Relaxed crystal structures

Th5Sc3 (P4/mmm), relaxed in r2SCAN:
{"group": "P4/mmm", "cell": {"a": 3.492, "c": 19.445}, "sites": [["Th", "1a", 0, 0, 0], ["Th", "2g", 0, 0, 0.2442], ["Th", "2h", 0.5, 0.5, 0.3761], ["Sc", "1b", 0, 0, 0.5], ["Sc", "2h", 0.5, 0.5, 0.1202]]}

Th5Sc3 (Cmmm), relaxed in r2SCAN:
{"group": "Cmmm", "cell": {"a": 9.823, "b": 9.771, "c": 4.952}, "sites": [["Sc", "2a", 0, 0, 0], ["Th", "2b", 0.5, 0, 0], ["Th", "4e", 0.25, 0.25, 0], ["Sc", "4h", 0.249, 0, 0.5], ["Th", "4j", 0, 0.2489, 0.5]]}

La2Hg3 (Cmcm), relaxed in r2SCAN:
{"group": "Cmcm", "cell": {"a": 3.775, "b": 29.96, "c": 4.98}, "sites": [["La", "4c", 0, 0.0731, 0.25], ["La", "4c", 0, 0.7917, 0.25], ["Hg", "4c", 0, 0.3811, 0.25], ["Hg", "4c", 0, 0.4766, 0.25], ["Hg", "4c", 0, 0.6754, 0.25]]}

La2Hg3 (I4/mmm), relaxed in r2SCAN:
{"group": "I4/mmm", "cell": {"a": 3.978, "c": 17.781}, "sites": [["Hg", "2a", 0, 0, 0], ["La", "4e", 0, 0, 0.3929], ["Hg", "4e", 0, 0, 0.2054]]}

Au3Hg7 (Im-3m), relaxed in r2SCAN:
{"group": "Im-3m", "cell": {"a": 9.825}, "sites": [["Au", "12e", 0.348, 0, 0], ["Hg", "12d", 0.25, 0, 0.5], ["Hg", "16f", 0.1641, 0.1641, 0.1641]]}

Au3Hg7 (C2/m), relaxed in r2SCAN:
{"group": "C2/m", "cell": {"a": 13.633, "b": 3.003, "c": 13.869, "beta": 124.27}, "sites": [["Au", "2a", 0, 0, 0], ["Au", "4i", 0.0596, 0, 0.7006], ["Hg", "4i", 0.6171, 0, 0.9047], ["Hg", "4i", 0.305, 0, 0.8082], ["Hg", "4i", 0.8151, 0, 0.6181], ["Hg", "2d", 0, 0.5, 0.5]]}

Au3Cd7 (C2/m), no spin, relaxed in r2SCAN:
{"group": "C2/m", "cell": {"a": 9.554, "b": 3.831, "c": 10.941, "beta": 96.07}, "sites": [["Au", "2a", 0, 0, 0], ["Au", "4i", 0.1005, 0, 0.6965], ["Cd", "4i", 0.6979, 0, 0.8991], ["Cd", "4i", 0.4051, 0, 0.804], ["Cd", "4i", 0.7976, 0, 0.6078], ["Cd", "2d", 0, 0.5, 0.5]]}
